Relaxed structures from a DFT study of a free-standing (001) film of 6 cation layers cut from tetragonal (P42/nmc) ZrO2; indexed on a 3.6 × 3.6 × 5.2 Å cell, with 4 H2O taken up on each face per 26 Å² cell

They can include metastable forms, forms that only their symmetry keeps from distorting, and reference structures, such as a clean host or a free molecule. Many lattices were held, and may come from another functional. Learned potentials proposed many of the starting structures, and made any amorphous part.

A film (16 H, 32 O and 12 Zr atoms), relaxed in r2SCAN+rVV10:
60
Lattice="5.0837 0 0 0 5.0837 0 0 0 35" pbc="T T F"
H 2.18 2.366 7.024
H 4.779 2.658 7.194
O 1.277 2.166 7.333
O 3.835 2.686 7.474
H 1.415 1.767 8.215
H 3.785 3.253 8.274
H 4.038 1.367 8.6
H 1.194 3.834 8.737
H 4.951 0.18 9.344
O 4.235 0.915 9.461
O 0.908 4.204 9.585
O 1.658 1.64 10.014
H 2.368 2.353 10.005
O 3.488 3.475 10.045
Zr 5.032 2.573 11.028
Zr 2.529 4.987 10.98
O 3.765 1.24 12.01
O 1.271 3.781 12.08
O 1.207 1.24 12.552
O 3.822 3.783 12.56
Zr 2.504 2.496 13.58
Zr 5.068 5.062 13.619
O 3.79 1.251 14.632
O 1.252 3.777 14.652
O 1.251 1.24 15.155
O 3.793 3.79 15.16
Zr 5.062 2.519 16.199
Zr 2.519 5.049 16.201
O 3.792 1.239 17.235
O 1.248 3.787 17.247
O 1.247 1.247 17.762
O 3.792 3.781 17.755
Zr 2.52 2.515 18.802
Zr 5.054 5.06 18.798
O 3.795 1.25 19.837
O 1.246 3.791 19.848
O 3.784 3.794 20.35
O 1.254 1.245 20.366
Zr 5.066 2.525 21.381
Zr 2.499 5.043 21.42
O 3.789 1.277 22.438
O 1.246 3.745 22.449
O 3.787 3.809 22.92
O 1.247 1.219 22.99
Zr 2.58 2.486 23.972
Zr 4.995 5.065 24.019
O 3.483 0.941 24.952
O 1.648 4.196 24.986
H 2.36 4.905 24.994
O 4.212 3.445 25.414
O 0.924 1.688 25.54
H 0.19 2.404 25.658
H 3.842 3.733 26.263
H 1.377 1.49 26.401
H 3.265 1.237 26.723
H 1.769 3.951 26.783
O 2.7 1.286 27.524
O 2.161 3.81 27.669
H 2.668 2.229 27.803
H 2.368 4.712 27.976

A film (16 H, 32 O and 12 Zr atoms), relaxed in r2SCAN+rVV10:
60
Lattice="5.0837 0 0 0 5.0837 0 0 0 34.8" pbc="T T F"
H 3.561 3.107 7.014
H 3.514 4.69 7.036
O 4.263 1.327 7.332
H 0.137 1.257 7.423
O 3.079 3.879 7.36
H 3.955 1.405 8.279
H 1.653 3.633 8.89
H 3.892 4.024 8.947
H 0.22 0.228 9.754
H 2.733 2.352 9.761
O 1.673 3.483 9.845
O 0.905 0.941 9.889
O 3.447 1.661 9.853
O 4.207 4.207 9.858
Zr 2.556 0.05 11.037
Zr 0.021 2.549 11.021
O 1.112 3.967 12.238
O 4.03 1.171 12.271
O 1.486 1.431 12.299
O 3.658 3.723 12.273
Zr 0.041 0.024 13.574
Zr 2.588 2.574 13.583
O 1.522 3.811 14.841
O 1.097 1.258 14.873
O 3.641 1.332 14.851
O 4.066 3.878 14.867
Zr 2.58 0.029 16.124
Zr 0.04 2.567 16.122
O 1.524 1.297 17.411
O 4.066 1.296 17.389
O 1.094 3.843 17.388
O 3.636 3.842 17.411
Zr 0.038 0.029 18.676
Zr 2.581 2.567 18.678
O 1.099 1.331 19.949
O 3.639 1.258 19.926
O 1.524 3.877 19.933
O 4.064 3.811 19.958
Zr 2.582 0.023 21.225
Zr 0.045 2.573 21.217
O 1.487 1.169 22.529
O 4.027 1.429 22.5
O 1.116 3.722 22.527
O 3.653 3.965 22.562
Zr 0.014 0.048 23.763
Zr 2.562 2.548 23.779
O 3.446 0.938 24.91
O 0.905 1.659 24.947
O 1.664 4.204 24.942
H 2.761 0.226 25.045
H 0.191 2.35 25.039
O 4.214 3.481 24.954
H 4.195 3.63 25.909
H 1.349 4.02 25.853
H 1.411 1.399 26.521
H 2.676 1.25 27.379
O 0.534 3.869 27.44
O 1.718 1.318 27.468
H 1.016 3.097 27.786
H 0.969 4.68 27.765
